Relaxed structures from a DFT study of Mn substituting for Al at the coincidence interface of NiAl(110) with O-terminated α-quartz SiO2(0001)

They can include metastable forms and reference structures, such as a clean host or a free molecule. Learned potentials proposed many of the starting structures, and made any amorphous part.

A periodic cell (Al91MnNi92O96Si40, net moment 5.3 μB), relaxed in r2SCAN with the first 54 atoms held:
320
Lattice="8.5906 0 0 0 20.2483 0 -0.2055 -1.1179 22.9978" pbc="T T T"
Al 0.323 1.729 0.011
Al 5.979 9.548 0.025
Al 0.394 13.598 -0.001
Ni 4.376 11.595 0.145
Ni 4.623 15.631 0.084
Ni 7.573 15.771 0.084
Al 6.074 5.73 0.183
Ni 1.766 19.882 0.2
Ni 4.412 19.917 0.238
Ni 7.407 20.069 0.189
Ni 7.306 3.6 0.286
Ni 2.131 4.267 0.263
Ni 1.568 7.398 0.301
Ni 7.726 11.599 0.334
Ni 4.506 3.777 0.377
Ni 7.671 7.635 0.387
Ni 3.167 9.546 0.438
Ni 1.755 11.624 0.533
O 2.204 10.683 20.132
Si 1.721 12.199 20.113
Si 6.151 -0.818 20.418
Si 1.805 7.101 20.401
Si 5.924 9.851 20.381
Si 6.051 14.707 20.443
Si 1.688 17.089 20.406
Si 5.831 4.633 20.533
Si 1.35 2.234 20.606
O 5.475 0.411 21.19
O 1.165 8.38 21.202
O 6.087 8.532 21.294
O 2.344 15.921 21.348
O 1.01 3.581 21.419
O 5.422 11.062 21.354
O 6.557 13.489 21.383
O 5.229 15.69 21.448
O 6.41 18.176 21.432
O 2.326 6.003 21.451
Al 2.36 9.73 21.535
O 0.728 17.831 21.503
O 6.87 3.853 21.569
O 1.46 12.817 21.64
O 1.416 0.973 21.668
O 4.889 5.296 21.715
Al -0.101 4.444 22.546
Al 3.287 5 22.596
Al 5.874 12.322 22.563
Al 5.809 16.915 22.613
Al 5.644 0.659 22.918
Al 0.334 8.46 22.94
Al 3.006 16.685 22.894
Al 0.069 16.781 22.876
Al 2.833 0.674 22.972
Al 2.891 12.56 22.989
Ni 1.487 14.754 22.977
Ni 4.699 13.732 1.823
Ni 4.661 17.79 1.836
Ni 7.374 17.813 1.769
Ni 7.426 13.738 1.918
Al 3.175 15.745 1.941
Ni 1.737 17.769 1.903
Ni 7.423 1.65 2.007
Al 0.364 3.656 2.032
Al 0.328 15.736 1.969
Al 6.058 15.761 1.977
Al 0.269 19.822 2.046
Ni 1.721 1.559 2.064
Ni 4.567 1.609 2.073
Ni 4.499 5.673 2.07
Ni 7.556 5.652 2.067
Al 6.011 7.649 2.09
Al 3.2 7.736 2.062
Ni 7.48 9.663 2.061
Al 6.047 11.71 2.067
Ni 1.757 13.706 2.097
Al 3.125 19.814 2.123
Al 6.003 19.863 2.062
Al 6.001 3.661 2.202
Ni 1.768 5.704 2.186
Ni 4.723 9.707 2.195
Al 3.271 11.687 2.249
Al 3.117 3.595 2.251
Al 0.371 7.7 2.271
Ni 1.693 9.721 2.318
Al 0.283 11.716 2.319
Al 0.269 17.771 3.919
Al 3.187 17.774 3.941
Al 6.033 13.75 4.045
Ni 1.752 15.75 3.954
Ni 4.622 15.773 3.98
Ni 7.456 15.752 4.002
Al 6.039 17.791 3.963
Al 0.282 1.596 4.09
Al 3.14 1.584 4.135
Al 6.035 1.597 4.108
Ni 7.495 3.619 4.105
Al 0.315 5.648 4.146
Al 6.035 5.637 4.112
Ni 7.441 7.649 4.12
Ni 4.615 7.653 4.093
Al 0.298 13.75 4.109
Al 3.221 13.747 4.075
Ni 1.687 19.811 4.075
Ni 4.6 19.808 4.067
Ni 7.459 19.814 4.067
Ni 1.683 3.62 4.176
Ni 4.593 3.613 4.167
Al 3.169 5.648 4.171
Ni 1.798 7.685 4.18
Al 0.282 9.7 4.223
Al 3.223 9.695 4.206
Al 6.068 9.688 4.169
Ni 1.779 11.713 4.235
Ni 4.668 11.715 4.214
Ni 7.42 11.744 4.219
Ni 1.723 17.799 5.887
Al 0.358 15.751 6.04
Al 3.14 15.761 6.032
Al 6.035 15.764 6.046
Ni 4.572 17.801 6.002
Ni 7.491 17.763 5.982
Ni 4.604 1.614 6.137
Ni 7.481 5.654 6.148
Ni 1.774 13.718 6.143
Ni 4.613 13.752 6.149
Al 0.294 19.813 6.112
Al 3.136 19.828 6.081
Al 6.034 19.813 6.08
Ni 1.681 1.592 6.179
Ni 7.483 1.586 6.174
Al 0.3 3.632 6.206
Al 3.123 3.617 6.163
Al 6.071 3.607 6.174
Ni 4.623 5.61 6.168
Ni 1.714 5.676 6.175
Al 0.3 7.687 6.175
Al 3.216 7.667 6.171
Al 6.034 7.656 6.159
Ni 1.754 9.711 6.209
Ni 4.651 9.69 6.24
Ni 7.451 9.703 6.2
Al 0.302 11.726 6.234
Al 3.212 11.718 6.215
Al 6.052 11.745 6.246
Ni 7.466 13.754 6.17
Ni 4.489 15.799 8.028
Ni 7.593 15.765 8.025
Al 0.355 17.778 7.955
Al 3.082 17.801 7.959
Al 6.036 17.764 7.964
Al 6.037 1.531 8.143
Al 3.151 1.581 8.102
Ni 4.545 3.596 8.13
Al 3.148 5.635 8.137
Al 6.093 5.632 8.139
Ni 1.797 7.688 8.126
Ni 4.551 19.788 8.058
Ni 7.468 19.795 8.133
Al 0.285 1.577 8.232
Al 0.285 5.694 8.209
Ni 4.619 7.652 8.214
Ni 7.428 7.699 8.178
Al 0.302 9.701 8.188
Al 3.19 9.685 8.188
Al 6.077 9.704 8.23
Al 0.372 13.738 8.15
Al 3.22 13.731 8.195
Al 5.965 13.837 8.232
Ni 1.722 19.835 8.223
Ni 1.719 3.62 8.292
Ni 7.543 3.604 8.255
Ni 1.8 11.731 8.256
Ni 4.634 11.709 8.265
Ni 7.416 11.783 8.329
Ni 1.783 15.715 8.285
Ni 6.077 15.84 9.846
Ni 4.554 17.758 9.762
Ni 7.474 17.827 9.795
Ni 7.496 13.813 9.94
Ni 4.561 1.566 9.993
Ni 1.751 5.617 10.025
Ni 4.63 5.633 9.954
Ni 4.63 9.657 10.037
Ni 1.678 17.812 9.956
Ni 1.834 1.568 10.053
Ni 7.371 1.63 10.123
Al 5.965 3.585 10.077
Ni 7.466 5.529 10.139
Ni 0.346 7.619 10.06
Ni 7.538 9.623 10.133
Ni 1.717 9.713 10.052
Ni 1.799 13.672 10.105
Ni 5.926 19.725 10.176
Al 0.125 -0.39 10.346
Al 3.246 11.634 10.347
Al 0.318 11.782 10.318
Al 0.244 15.864 10.319
Al 3.298 -0.509 10.446
Mn 6.095 7.632 10.405
Al 3.124 7.651 10.407
Al 3.292 15.824 10.351
Al 3.239 3.635 10.499
Al 6.029 11.769 10.53
Al 0.397 3.542 10.623
O 4.568 12.36 11.62
O 3.154 14.551 11.649
O 7.627 11.242 11.659
Al 6.003 17.512 11.662
O 0.192 15.344 12.025
Al 5.543 0.905 12.087
Al 0.917 8.026 12.209
Al 1.361 18.364 12.181
O 0.313 -0.429 12.316
O 3.597 4.132 12.271
O 0.631 4.163 12.32
Al 5.255 5.365 12.27
O 7.074 5.611 12.273
O 2.743 7.956 12.284
O 2.912 19.206 12.54
Si 3.941 13.52 12.646
O 7.109 1.448 12.663
O 4.608 17.17 12.688
O 7.226 17.38 12.897
O 5.008 6.891 13.052
O 0.452 9.412 13.116
O 4.46 1.729 13.169
Si 8.344 5.186 13.168
Si 8.137 10.715 13.165
Si 8.204 16.184 13.24
Si 8.278 0.65 13.391
Si 4.023 18.431 13.439
Si 3.995 3.18 13.525
Si 3.824 7.825 13.51
O 5.123 14.281 13.477
O 0.632 6.597 13.684
O 2.946 12.722 13.688
O 0.987 17.238 13.683
O 5.237 19.513 13.735
O 0.39 11.957 13.793
O 0.801 1.681 13.938
O 5.276 4.212 13.935
O 4.4 9.259 13.996
O 6.786 10.405 13.972
O 7.557 15.184 14.348
O 7.778 4.602 14.587
O 7.656 -0.176 14.661
O 2.925 3.089 14.726
O 3.018 7.121 14.729
Si 1.746 12.183 14.665
Si 6.081 14.595 14.763
O 3.293 17.933 14.803
Si 5.698 9.656 14.881
Si 6.158 -0.59 15.098
Si 1.482 6.918 15.142
Si 1.816 17.386 15.136
Si 1.728 2.092 15.189
Si 6.306 4.412 15.218
O 2.023 10.778 15.446
O 6.239 13.193 15.543
O 6.295 8.317 15.582
O 1.722 15.91 15.693
O 2.225 0.695 15.826
O 0.99 8.298 15.823
O 1.492 13.302 15.805
O 5.437 15.691 15.774
O 6.128 18.257 15.86
O 5.467 0.56 15.984
O 5.835 5.718 16.023
O 5.279 10.721 16.007
O 6.204 3.093 16.109
O 1.409 5.64 16.104
O 1.148 18.482 16.095
O 0.965 2.969 16.318
Si 1.555 9.667 16.543
Si 5.73 12.128 16.65
Si 6.059 7.176 16.7
Si 1.569 14.644 16.682
Si 5.752 16.955 16.741
Si 1.71 -0.437 16.858
Si 5.673 1.822 16.958
Si 1.236 4.362 17.093
O 2.843 9.279 17.432
O 4.403 12.641 17.401
O 0.364 10.239 17.48
O 0.203 14.775 17.537
O 4.255 2.2 17.635
O 7.391 7.07 17.62
O 4.763 7.507 17.592
O 2.88 14.718 17.617
O 4.406 17.208 17.611
O 0.466 0.124 17.695
O 6.939 11.925 17.68
O 7.056 16.719 17.67
O 2.985 -0.815 17.755
O -0.118 4.642 17.944
O 2.575 4.217 18.024
O 6.765 1.447 18.063
Si 3.864 8.552 18.442
Si 3.845 13.728 18.444
Si 8.059 11.125 18.507
Si 8.146 15.889 18.523
Si 3.874 18.386 18.599
Si 3.602 3.171 18.747
Si 7.951 5.99 18.684
Si 8.041 0.765 18.76
O 0.808 16.747 19.087
O 4.816 9.606 19.202
O 0.377 12.272 19.223
O 5.108 14.419 19.158
O 5.211 19.064 19.155
O 0.649 6.565 19.433
O 0.183 1.963 19.543
O 4.847 3.885 19.506
O 3.043 7.69 19.547
O 7.331 10.208 19.623
O 2.928 13.102 19.589
O 6.739 5.651 19.693
O 7.588 -0.393 19.78
O 2.769 2.32 19.835
O 7.419 15.312 19.831
O 2.963 17.907 19.837

A periodic cell (Al91MnNi92O96Si40, net moment 4.5 μB), relaxed in r2SCAN with the first 54 atoms held:
320
Lattice="8.5906 0 0 0 20.2483 0 -0.2055 -1.1179 22.9978" pbc="T T T"
Al 0.323 1.729 0.011
Al 5.979 9.548 0.025
Al 0.394 13.598 -0.001
Ni 4.376 11.595 0.145
Ni 4.623 15.631 0.084
Ni 7.573 15.771 0.084
Al 6.074 5.73 0.183
Ni 1.766 19.882 0.2
Ni 4.412 19.917 0.238
Ni 7.407 20.069 0.189
Ni 7.306 3.6 0.286
Ni 2.131 4.267 0.263
Ni 1.568 7.398 0.301
Ni 7.726 11.599 0.334
Ni 4.506 3.777 0.377
Ni 7.671 7.635 0.387
Ni 3.167 9.546 0.438
Ni 1.755 11.624 0.533
O 2.204 10.683 20.132
Si 1.721 12.199 20.113
Si 6.151 -0.818 20.418
Si 1.805 7.101 20.401
Si 5.924 9.851 20.381
Si 6.051 14.707 20.443
Si 1.688 17.089 20.406
Si 5.831 4.633 20.533
Si 1.35 2.234 20.606
O 5.475 0.411 21.19
O 1.165 8.38 21.202
O 6.087 8.532 21.294
O 2.344 15.921 21.348
O 1.01 3.581 21.419
O 5.422 11.062 21.354
O 6.557 13.489 21.383
O 5.229 15.69 21.448
O 6.41 18.176 21.432
O 2.326 6.003 21.451
Al 2.36 9.73 21.535
O 0.728 17.831 21.503
O 6.87 3.853 21.569
O 1.46 12.817 21.64
O 1.416 0.973 21.668
O 4.889 5.296 21.715
Al -0.101 4.444 22.546
Al 3.287 5 22.596
Al 5.874 12.322 22.563
Al 5.809 16.915 22.613
Al 5.644 0.659 22.918
Al 0.334 8.46 22.94
Al 3.006 16.685 22.894
Al 0.069 16.781 22.876
Al 2.833 0.674 22.972
Al 2.891 12.56 22.989
Ni 1.487 14.754 22.977
Ni 4.69 13.732 1.826
Ni 4.653 17.791 1.837
Ni 7.367 17.813 1.772
Ni 7.417 13.736 1.917
Al 3.167 15.746 1.94
Ni 1.73 17.769 1.902
Ni 7.413 1.651 2.004
Al 0.352 3.657 2.035
Al 0.32 15.736 1.968
Al 6.05 15.761 1.976
Al 0.262 19.822 2.045
Ni 1.713 1.559 2.062
Ni 4.556 1.611 2.072
Ni 4.483 5.675 2.068
Ni 7.538 5.652 2.075
Al 5.997 7.649 2.091
Al 3.183 7.735 2.069
Ni 7.469 9.664 2.063
Al 6.036 11.709 2.065
Ni 1.749 13.707 2.095
Al 3.117 19.815 2.122
Al 5.995 19.864 2.06
Al 5.991 3.663 2.203
Ni 1.748 5.702 2.189
Ni 4.71 9.705 2.197
Al 3.105 3.596 2.253
Al 0.354 7.697 2.274
Ni 1.675 9.717 2.313
Al 0.275 11.717 2.317
Al 3.259 11.685 2.251
Al 0.256 17.77 3.917
Al 3.17 17.774 3.941
Al 6.012 13.751 4.043
Ni 1.738 15.75 3.953
Ni 4.604 15.772 3.98
Ni 7.44 15.755 3.999
Al 6.022 17.791 3.963
Al 0.265 1.594 4.087
Al 3.121 1.585 4.133
Al 6.017 1.595 4.104
Ni 7.473 3.614 4.113
Al 6.014 5.637 4.118
Ni 4.593 7.653 4.102
Ni 7.418 7.65 4.129
Al 3.2 13.746 4.079
Al 0.28 13.752 4.106
Ni 1.671 19.811 4.075
Ni 4.584 19.809 4.064
Ni 7.444 19.812 4.065
Ni 1.658 3.621 4.179
Ni 4.574 3.613 4.171
Al 0.285 5.646 4.152
Al 3.142 5.648 4.175
Ni 1.765 7.683 4.186
Al 0.26 9.7 4.223
Al 3.189 9.693 4.205
Al 6.046 9.688 4.17
Ni 1.753 11.712 4.239
Ni 4.644 11.713 4.215
Ni 7.402 11.75 4.21
Ni 1.703 17.798 5.887
Al 0.336 15.752 6.039
Al 3.118 15.76 6.033
Al 6.009 15.764 6.044
Ni 4.549 17.802 6
Ni 7.47 17.762 5.98
Ni 4.582 1.609 6.128
Ni 1.741 13.717 6.147
Al 0.273 19.812 6.109
Al 3.114 19.829 6.078
Al 6.012 19.812 6.077
Ni 1.654 1.593 6.177
Ni 7.457 1.579 6.16
Al 0.272 3.632 6.221
Al 3.093 3.618 6.165
Al 6.042 3.604 6.181
Ni 4.594 5.61 6.162
Ni 7.453 5.644 6.168
Ni 1.66 5.682 6.179
Al 0.243 7.683 6.195
Al 3.18 7.671 6.171
Al 6 7.654 6.173
Ni 1.702 9.707 6.224
Ni 4.61 9.693 6.222
Ni 7.424 9.698 6.195
Al 0.266 11.725 6.241
Al 3.175 11.718 6.215
Al 6.027 11.748 6.239
Ni 4.588 13.749 6.153
Ni 7.44 13.758 6.161
Ni 4.462 15.801 8.03
Ni 7.562 15.772 8.018
Al 0.331 17.782 7.956
Al 3.06 17.805 7.957
Al 6.009 17.769 7.959
Al 6.012 1.543 8.14
Al 3.122 1.587 8.098
Ni 4.509 3.603 8.137
Al 3.102 5.644 8.101
Al 6.032 5.626 8.136
Ni 1.742 7.696 8.103
Al 0.331 13.739 8.148
Ni 4.527 19.796 8.054
Ni 7.442 19.802 8.128
Al 0.252 1.587 8.227
Ni 4.571 7.673 8.224
Ni 7.336 7.676 8.247
Al 0.23 9.691 8.217
Al 3.142 9.696 8.182
Al 6.024 9.713 8.184
Ni 4.596 11.718 8.248
Al 3.185 13.736 8.194
Al 5.936 13.838 8.232
Ni 1.695 19.841 8.218
Ni 1.686 3.629 8.311
Ni 7.511 3.626 8.281
Al 0.227 5.706 8.27
Ni 1.753 11.739 8.259
Ni 1.754 15.718 8.279
Ni 7.362 11.773 8.353
Ni 6.053 15.846 9.842
Ni 4.532 17.765 9.762
Ni 7.442 17.836 9.792
Ni 4.537 5.71 9.922
Ni 7.467 13.821 9.939
Ni 1.8 1.571 10.042
Ni 4.537 1.585 9.985
Ni 1.782 5.632 10.018
Ni 4.618 9.675 10.011
Ni 1.664 9.773 10.048
Ni 1.66 17.817 9.952
Ni 7.338 1.647 10.12
Al 5.932 3.622 10.088
Ni 0.33 7.649 10.059
Ni 7.355 9.532 10.12
Ni 1.753 13.67 10.099
Ni 7.272 5.717 10.206
Ni 5.901 19.735 10.166
Al 0.099 -0.386 10.342
Al 2.988 7.719 10.345
Al 3.226 11.659 10.332
Al 0.25 11.765 10.327
Al 0.215 15.876 10.31
Al 3.278 -0.497 10.443
Al 3.263 15.83 10.351
Al 3.204 3.636 10.526
Al 0.328 3.594 10.56
Al 6.006 11.717 10.567
Al 5.86 7.716 10.727
O 4.543 12.372 11.612
O 7.588 11.331 11.704
O 3.136 14.565 11.652
Al 5.984 17.515 11.665
O 0.173 15.345 12.013
Al 5.538 0.927 12.061
Mn 5.242 5.349 12.215
Al 0.877 8.065 12.22
O 2.701 8.128 12.232
Al 1.352 18.364 12.177
O 0.3 -0.43 12.3
O 3.523 4.037 12.288
O 0.586 4.146 12.261
O 7.212 5.853 12.261
O 5.162 7.385 12.518
O 2.894 19.21 12.549
O 7.114 1.451 12.626
Si 3.931 13.536 12.643
O 4.577 17.17 12.671
O 7.201 17.367 12.905
Si 8.395 5.226 13.136
O 0.352 9.42 13.134
O 4.473 1.693 13.185
Si 8.098 10.764 13.186
Si 8.192 16.179 13.237
Si 3.902 7.987 13.324
Si 8.268 0.651 13.376
Si 4.005 18.427 13.442
O 5.123 14.289 13.468
Si 4 3.143 13.551
O 0.777 6.582 13.639
O 2.945 12.743 13.692
O 0.97 17.234 13.679
O 5.228 19.484 13.75
O 0.395 11.974 13.811
O 0.784 1.679 13.936
O 4.358 9.362 14.031
O 6.748 10.493 14.011
O 5.238 4.148 14.054
O 7.559 15.171 14.346
O 7.787 4.636 14.539
O 3.258 7.007 14.473
O 7.647 -0.181 14.639
O 2.922 3.039 14.743
Si 1.754 12.194 14.672
Si 6.073 14.607 14.76
O 3.276 17.921 14.805
Si 5.679 9.707 14.906
Si 1.731 6.864 15.026
Si 6.149 -0.573 15.099
Si 1.801 17.374 15.135
Si 1.713 2.069 15.192
Si 6.34 4.41 15.236
O 2.047 10.786 15.436
O 6.276 8.337 15.546
O 6.207 13.212 15.559
O 1.256 8.242 15.733
O 1.712 15.894 15.683
O 2.195 0.665 15.822
O 1.501 13.293 15.828
O 5.44 15.727 15.751
O 5.486 0.622 15.946
O 6.122 18.302 15.912
O 1.626 5.596 15.999
O 5.887 5.745 16.011
O 5.261 10.727 16.064
O 1.131 18.456 16.109
O 6.32 3.131 16.197
O 0.972 2.969 16.32
Si 1.611 9.65 16.514
Si 6.064 7.205 16.687
Si 5.734 12.141 16.674
Si 1.569 14.642 16.69
Si 5.754 16.969 16.747
Si 1.699 -0.46 16.865
Si 5.706 1.846 16.965
Si 1.298 4.381 17.038
O 0.358 10.162 17.425
O 4.416 12.641 17.444
O 2.868 9.337 17.465
O 0.206 14.77 17.548
O 4.274 2.222 17.62
O 7.378 7.145 17.639
O 4.747 7.519 17.559
O 2.884 14.725 17.619
O 4.407 17.195 17.625
O 2.987 -0.829 17.748
O 0.467 0.106 17.715
O 6.981 11.917 17.65
O 7.059 16.711 17.668
O -0.073 4.749 17.822
O 2.587 4.22 18.032
O 6.75 1.401 18.09
Si 3.868 8.555 18.445
Si 8.082 11.081 18.47
Si 3.841 13.74 18.46
Si 8.147 15.888 18.526
Si 3.876 18.381 18.602
Si 3.607 3.165 18.747
Si 7.956 6.022 18.653
Si 8.043 0.752 18.777
O 0.809 16.749 19.087
O 4.82 9.598 19.21
O 0.402 12.232 19.183
O 5.106 14.437 19.161
O 5.214 19.064 19.154
O 0.637 6.57 19.448
O 0.176 1.966 19.548
O 4.839 3.872 19.528
O 3.041 7.68 19.534
O 6.75 5.609 19.647
O 7.329 10.197 19.602
O 2.921 13.12 19.605
O 7.6 -0.403 19.804
O 2.764 2.307 19.823
O 7.422 15.312 19.836
O 2.963 17.91 19.842

A periodic cell (Al91MnNi92O96Si40, net moment 4.8 μB), relaxed in r2SCAN with the first 54 atoms held:
320
Lattice="8.5906 0 0 0 20.2483 0 -0.2055 -1.1179 22.9978" pbc="T T T"
Al 0.323 1.729 0.011
Al 5.979 9.548 0.025
Al 0.394 13.598 -0.001
Ni 4.376 11.595 0.145
Ni 4.623 15.631 0.084
Ni 7.573 15.771 0.084
Al 6.074 5.73 0.183
Ni 1.766 19.882 0.2
Ni 4.412 19.917 0.238
Ni 7.407 20.069 0.189
Ni 7.306 3.6 0.286
Ni 2.131 4.267 0.263
Ni 1.568 7.398 0.301
Ni 7.726 11.599 0.334
Ni 4.506 3.777 0.377
Ni 7.671 7.635 0.387
Ni 3.167 9.546 0.438
Ni 1.755 11.624 0.533
O 2.204 10.683 20.132
Si 1.721 12.199 20.113
Si 6.151 -0.818 20.418
Si 1.805 7.101 20.401
Si 5.924 9.851 20.381
Si 6.051 14.707 20.443
Si 1.688 17.089 20.406
Si 5.831 4.633 20.533
Si 1.35 2.234 20.606
O 5.475 0.411 21.19
O 1.165 8.38 21.202
O 6.087 8.532 21.294
O 2.344 15.921 21.348
O 1.01 3.581 21.419
O 5.422 11.062 21.354
O 6.557 13.489 21.383
O 5.229 15.69 21.448
O 6.41 18.176 21.432
O 2.326 6.003 21.451
Al 2.36 9.73 21.535
O 0.728 17.831 21.503
O 6.87 3.853 21.569
O 1.46 12.817 21.64
O 1.416 0.973 21.668
O 4.889 5.296 21.715
Al -0.101 4.444 22.546
Al 3.287 5 22.596
Al 5.874 12.322 22.563
Al 5.809 16.915 22.613
Al 5.644 0.659 22.918
Al 0.334 8.46 22.94
Al 3.006 16.685 22.894
Al 0.069 16.781 22.876
Al 2.833 0.674 22.972
Al 2.891 12.56 22.989
Ni 1.487 14.754 22.977
Ni 4.697 13.732 1.822
Ni 4.66 17.788 1.837
Ni 7.373 17.81 1.771
Ni 7.424 13.734 1.92
Al 3.173 15.743 1.941
Ni 1.735 17.766 1.905
Ni 7.422 1.646 2.007
Al 0.361 3.651 2.035
Al 0.326 15.732 1.969
Al 6.057 15.757 1.977
Al 0.267 19.818 2.048
Ni 1.719 1.555 2.066
Ni 4.567 1.604 2.078
Ni 4.494 5.67 2.065
Ni 7.555 5.65 2.066
Al 6.006 7.646 2.082
Al 3.197 7.731 2.052
Ni 7.479 9.661 2.057
Al 6.043 11.707 2.067
Ni 1.755 13.704 2.097
Al 3.124 19.81 2.124
Al 6.002 19.859 2.063
Al 6.001 3.656 2.203
Ni 1.766 5.698 2.182
Ni 4.72 9.705 2.186
Al 3.269 11.686 2.249
Al 3.115 3.587 2.251
Al 0.371 7.695 2.266
Ni 1.689 9.718 2.309
Al 0.282 11.714 2.318
Al 0.266 17.761 3.921
Al 3.184 17.765 3.943
Al 6.025 13.739 4.044
Ni 1.75 15.741 3.955
Ni 7.452 15.742 4.003
Ni 4.618 15.765 3.978
Al 6.036 17.781 3.964
Al 0.277 1.584 4.095
Al 3.139 1.572 4.139
Al 6.035 1.586 4.113
Ni 7.492 3.612 4.115
Al 0.316 5.636 4.141
Al 6.031 5.627 4.105
Ni 4.602 7.643 4.078
Ni 7.438 7.641 4.101
Al 0.293 13.741 4.109
Al 3.217 13.739 4.078
Ni 1.684 19.8 4.078
Ni 4.6 19.796 4.067
Ni 7.456 19.801 4.069
Ni 1.68 3.603 4.179
Ni 4.59 3.602 4.17
Al 3.161 5.633 4.166
Ni 1.801 7.675 4.168
Al 0.289 9.693 4.213
Al 3.21 9.686 4.196
Al 6.057 9.678 4.155
Ni 1.779 11.709 4.237
Ni 4.655 11.703 4.223
Ni 7.414 11.733 4.216
Ni 1.72 17.781 5.887
Al 0.353 15.735 6.041
Al 3.138 15.745 6.036
Al 6.024 15.749 6.049
Ni 7.485 17.745 5.986
Ni 4.571 17.789 6
Ni 4.605 1.597 6.145
Ni 7.487 5.634 6.137
Al 6.022 7.632 6.122
Al 0.31 7.664 6.147
Ni 7.448 9.673 6.149
Ni 1.769 13.699 6.142
Al 0.291 19.797 6.115
Al 3.134 19.813 6.082
Al 6.032 19.799 6.085
Ni 1.678 1.573 6.184
Ni 7.479 1.569 6.185
Al 0.298 3.612 6.214
Al 3.12 3.598 6.169
Al 6.067 3.589 6.179
Ni 1.711 5.649 6.18
Ni 4.607 5.587 6.152
Al 3.195 7.649 6.161
Ni 1.759 9.697 6.222
Ni 4.619 9.666 6.218
Al 0.289 11.707 6.234
Al 3.203 11.7 6.231
Al 6.045 11.725 6.245
Ni 4.606 13.733 6.157
Ni 7.449 13.738 6.161
Ni 4.484 15.775 8.036
Ni 7.582 15.756 8.021
Al 0.356 17.764 7.959
Al 3.082 17.784 7.957
Al 6.025 17.751 7.973
Al 3.148 1.569 8.109
Ni 4.539 3.587 8.142
Al 3.155 5.626 8.143
Al 6.082 5.605 8.106
Ni 7.435 7.649 8.1
Ni 1.779 7.674 8.132
Al 6.071 9.675 8.146
Al 0.348 13.715 8.127
Ni 4.545 19.775 8.062
Ni 7.468 19.78 8.134
Al 6.039 1.514 8.163
Al 0.283 1.567 8.243
Al 0.281 5.672 8.228
Ni 4.608 7.637 8.155
Al 0.259 9.676 8.155
Al 3.195 9.677 8.238
Al 3.2 13.7 8.206
Al 5.955 13.819 8.245
Ni 1.723 19.826 8.228
Ni 1.721 3.615 8.302
Ni 7.544 3.591 8.271
Ni 1.772 11.69 8.265
Ni 4.641 11.689 8.268
Ni 1.776 15.698 8.283
Ni 7.379 11.76 8.366
Ni 6.082 15.834 9.85
Ni 4.538 17.735 9.772
Ni 7.476 17.824 9.795
Ni 7.513 13.816 9.936
Ni 4.556 1.571 10.002
Ni 1.774 5.645 10.028
Ni 4.666 5.686 9.96
Ni 4.758 9.626 10.031
Ni 1.613 9.661 10.019
Ni 1.689 17.8 9.958
Ni 1.833 1.577 10.06
Al 5.962 3.584 10.076
Ni 7.391 5.559 10.143
Ni 0.292 7.606 10.059
Ni 7.45 9.594 10.069
Ni 1.712 13.704 10.078
Ni 7.38 1.633 10.154
Al 6.111 7.636 10.219
Ni 5.919 19.713 10.172
Al 0.134 -0.399 10.341
Al 0.299 11.743 10.335
Al 0.238 15.867 10.33
Al 3.147 7.669 10.389
Mn 3.19 11.614 10.412
Al 3.299 15.774 10.361
Al 3.302 19.736 10.445
Al 3.245 3.659 10.496
Al 0.396 3.578 10.614
Al 6.056 11.724 10.638
O 7.644 11.342 11.727
O 4.725 12.372 11.722
O 3.212 14.517 11.665
Al 6.019 17.508 11.665
O 0.204 15.35 12.039
Al 5.544 0.878 12.092
Al 0.942 8.057 12.193
Al 1.377 18.364 12.179
O 0.328 -0.428 12.311
O 3.641 4.14 12.265
O 0.65 4.193 12.312
Al 5.27 5.392 12.281
O 7.077 5.6 12.298
O 2.779 7.995 12.257
O 2.926 19.217 12.531
O 7.126 1.443 12.621
Si 4.018 13.515 12.677
O 4.621 17.183 12.69
O 7.24 17.383 12.905
O 4.977 6.849 13.146
O 0.491 9.453 13.093
O 4.473 1.726 13.164
Si 8.359 5.201 13.177
Si 8.18 10.759 13.193
Si 8.224 16.194 13.255
Si 8.293 0.66 13.374
Si 4.037 18.446 13.434
Si 4.024 3.183 13.523
Si 3.836 7.862 13.513
O 5.154 14.335 13.517
O 0.637 6.624 13.681
O 3.014 12.717 13.72
O 1.006 17.251 13.686
O 5.254 19.53 13.724
O 0.449 11.986 13.824
O 0.808 1.698 13.923
O 5.306 4.193 13.947
O 4.456 9.295 13.95
O 6.853 10.425 14.03
O 7.595 15.209 14.384
O 7.663 -0.15 14.65
O 7.806 4.612 14.601
O 2.939 3.095 14.71
O 2.984 7.245 14.745
Si 1.804 12.196 14.693
Si 6.117 14.619 14.796
O 3.308 17.962 14.803
Si 5.723 9.68 14.884
Si 6.169 -0.569 15.095
Si 1.462 6.966 15.148
Si 1.836 17.402 15.139
Si 1.736 2.108 15.176
Si 6.33 4.417 15.227
O 2.054 10.782 15.471
O 6.286 8.332 15.595
O 6.272 13.209 15.564
O 1.754 15.925 15.693
O 2.22 0.709 15.821
O 0.936 8.326 15.845
O 1.544 13.315 15.832
O 5.468 15.708 15.809
O 6.141 18.28 15.86
O 5.475 0.582 15.976
O 5.849 5.723 16.026
O 5.275 10.743 16.004
O 6.237 3.105 16.131
O 1.43 5.672 16.097
O 1.159 18.492 16.097
O 0.98 2.996 16.301
Si 1.545 9.68 16.558
Si 6.055 7.184 16.704
Si 5.726 12.146 16.655
Si 1.579 14.668 16.692
Si 5.76 16.987 16.756
Si 1.705 -0.418 16.858
Si 5.677 1.837 16.962
Si 1.245 4.388 17.079
O 2.822 9.266 17.45
O 4.388 12.678 17.376
O 0.357 10.275 17.483
O 0.191 14.806 17.514
O 4.251 2.219 17.622
O 7.383 7.087 17.633
O 4.753 7.502 17.593
O 4.397 17.241 17.599
O 0.449 0.139 17.68
O 6.909 11.936 17.715
O 2.866 14.755 17.659
O 7.053 16.765 17.703
O 2.972 -0.785 17.772
O -0.114 4.661 17.924
O 2.576 4.236 18.021
O 6.746 1.444 18.084
Si 3.861 8.549 18.447
Si 3.839 13.743 18.448
Si 8.049 11.141 18.519
Si 8.142 15.903 18.524
Si 3.865 18.406 18.601
Si 3.598 3.182 18.741
Si 7.951 5.998 18.681
Si 8.033 0.767 18.763
O 0.809 16.749 19.089
O 4.82 9.605 19.199
O 0.371 12.286 19.234
O 5.108 14.422 19.16
O 5.207 19.074 19.157
O 0.651 6.568 19.431
O 0.179 1.962 19.547
O 4.844 3.887 19.508
O 3.052 7.69 19.561
O 7.336 10.211 19.635
O 2.935 13.092 19.589
O 6.744 5.645 19.692
O 7.591 -0.398 19.78
O 2.764 2.326 19.826
O 7.421 15.307 19.828
O 2.961 17.912 19.838
